Relaxed structures from a DFT study of these cases:
- Sn in place of one Co atom in the top plane of the ferromagnetic Co(0001) surface
- Sn in place of one Co atom 1.9 Å below the ferromagnetic Co(0001) surface
- Sn in place of one Co atom 4.0 Å below the ferromagnetic Co(0001) surface

They can include metastable forms, forms that only their symmetry keeps from distorting, and reference structures, such as a clean host or a free molecule. Many lattices were held, and may come from another functional. Learned potentials proposed many of the starting structures, and made any amorphous part.

A slab (53 Co and 1 Sn atoms, net moment 82.7 μB), relaxed in rev-vdW-DF2 with the first 18 atoms held:
54
Lattice="7.4199 0 0 -3.7099 6.4258 0 0 0 23.5" pbc="T T F"
Co 0 1.428 5.5
Co 2.473 1.428 5.5
Co 4.947 1.428 5.5
Co -1.237 3.57 5.5
Co 1.237 3.57 5.5
Co 3.71 3.57 5.5
Co -2.473 5.712 5.5
Co 0 5.712 5.5
Co 2.473 5.712 5.5
Co 1.237 0.714 7.497
Co 3.71 0.714 7.497
Co 6.183 0.714 7.497
Co 0 2.856 7.497
Co 2.473 2.856 7.497
Co 4.947 2.856 7.497
Co -1.237 4.998 7.497
Co 1.237 4.998 7.497
Co 3.71 4.998 7.497
Co 0.001 1.429 9.515
Co 2.473 1.426 9.513
Co 4.945 1.429 9.515
Co -1.237 3.57 9.515
Co 1.234 3.571 9.513
Co 3.712 3.571 9.513
Co -2.473 5.712 9.515
Co 0 5.712 9.515
Co 2.473 5.71 9.515
Co 1.234 0.71 11.501
Co 3.713 0.71 11.501
Co 6.183 0.714 11.487
Co -0.004 2.855 11.501
Co 2.473 2.856 11.485
Co 4.951 2.855 11.501
Co -1.237 4.998 11.484
Co 1.235 5.002 11.501
Co 3.712 5.002 11.501
Co -0.003 1.426 13.506
Co 2.473 1.431 13.502
Co 4.95 1.426 13.506
Co -1.237 3.583 13.513
Co 1.239 3.568 13.502
Co 3.707 3.568 13.502
Co -2.462 5.705 13.513
Co -0.011 5.705 13.513
Co 2.473 5.716 13.506
Co 2.473 2.856 15.441
Co 6.183 0.714 15.456
Co 1.211 0.759 15.455
Co 3.735 0.759 15.455
Co 0.026 2.812 15.455
Co 4.921 2.812 15.455
Co 1.288 4.998 15.455
Co 3.658 4.998 15.455
Sn -1.237 4.998 16.204

A slab (53 Co and 1 Sn atoms, net moment 82.6 μB), relaxed in rev-vdW-DF2 with the first 18 atoms held:
54
Lattice="7.4199 0 0 -3.7099 6.4258 0 0 0 23.5" pbc="T T F"
Co 0 1.428 5.5
Co 2.473 1.428 5.5
Co 4.947 1.428 5.5
Co -1.237 3.57 5.5
Co 1.237 3.57 5.5
Co 3.71 3.57 5.5
Co -2.473 5.712 5.5
Co 0 5.712 5.5
Co 2.473 5.712 5.5
Co 1.237 0.714 7.497
Co 3.71 0.714 7.497
Co 6.183 0.714 7.497
Co 0 2.856 7.497
Co 2.473 2.856 7.497
Co 4.947 2.856 7.497
Co -1.237 4.998 7.497
Co 1.237 4.998 7.497
Co 3.71 4.998 7.497
Co 0 1.428 9.506
Co 2.481 1.431 9.512
Co 4.939 1.431 9.512
Co -1.243 3.575 9.512
Co 1.243 3.575 9.512
Co 3.71 3.57 9.538
Co -2.472 5.704 9.512
Co 0 5.712 9.518
Co 2.472 5.704 9.512
Co 1.269 0.695 11.435
Co 6.151 0.695 11.435
Co 0 2.894 11.435
Co 3.71 0.712 11.507
Co 2.471 2.855 11.521
Co 4.949 2.855 11.521
Co -1.234 4.999 11.507
Co 1.235 4.999 11.507
Co 3.71 5.001 11.521
Co 3.71 3.57 13.548
Sn 0 1.429 13.562
Co 2.545 1.423 13.568
Co 4.875 1.423 13.568
Co -1.268 3.635 13.568
Co 1.268 3.635 13.568
Co -2.433 5.653 13.568
Co 0 5.712 13.561
Co 2.433 5.653 13.568
Co 3.71 0.705 15.546
Co 2.476 2.858 15.506
Co 4.944 2.858 15.506
Co -1.229 5.003 15.546
Co 1.229 5.003 15.546
Co 3.71 4.995 15.506
Co 1.295 0.68 15.654
Co 6.125 0.68 15.654
Co 0 2.923 15.654

A slab (53 Co and 1 Sn atoms, net moment 82.5 μB), relaxed in rev-vdW-DF2 with the first 18 atoms held:
54
Lattice="7.4199 0 0 -3.7099 6.4258 0 0 0 23.5" pbc="T T F"
Co 0 1.428 5.5
Co 2.473 1.428 5.5
Co 4.947 1.428 5.5
Co -1.237 3.57 5.5
Co 1.237 3.57 5.5
Co 3.71 3.57 5.5
Co -2.473 5.712 5.5
Co 0 5.712 5.5
Co 2.473 5.712 5.5
Co 1.237 0.714 7.497
Co 3.71 0.714 7.497
Co 6.183 0.714 7.497
Co 0 2.856 7.497
Co 2.473 2.856 7.497
Co 4.947 2.856 7.497
Co -1.237 4.998 7.497
Co 1.237 4.998 7.497
Co 3.71 4.998 7.497
Co -1.237 3.528 9.445
Co -2.51 5.733 9.445
Co 0.036 5.733 9.445
Co -0.002 1.427 9.528
Co 2.473 1.431 9.538
Co 4.948 1.427 9.528
Co 1.239 3.569 9.538
Co 3.708 3.569 9.538
Co 2.473 5.714 9.528
Co 6.183 0.714 11.539
Co 1.198 0.777 11.541
Co 3.748 0.777 11.541
Co 0.034 2.791 11.541
Co 4.912 2.791 11.541
Co 2.473 2.856 11.535
Co 1.31 5 11.541
Co 3.636 5 11.541
Sn -1.237 4.998 11.554
Co -0.004 1.426 13.601
Co 2.473 1.424 13.585
Co 4.95 1.426 13.601
Co 1.233 3.572 13.584
Co 3.713 3.572 13.585
Co 2.473 5.716 13.601
Co -1.237 3.531 13.682
Co -2.507 5.731 13.682
Co 0.034 5.731 13.682
Co 2.473 2.856 15.514
Co 1.236 0.725 15.564
Co 3.711 0.725 15.564
Co 6.183 0.714 15.558
Co 0.009 2.85 15.564
Co 4.937 2.85 15.564
Co -1.237 4.998 15.588
Co 1.247 4.993 15.564
Co 3.7 4.993 15.564
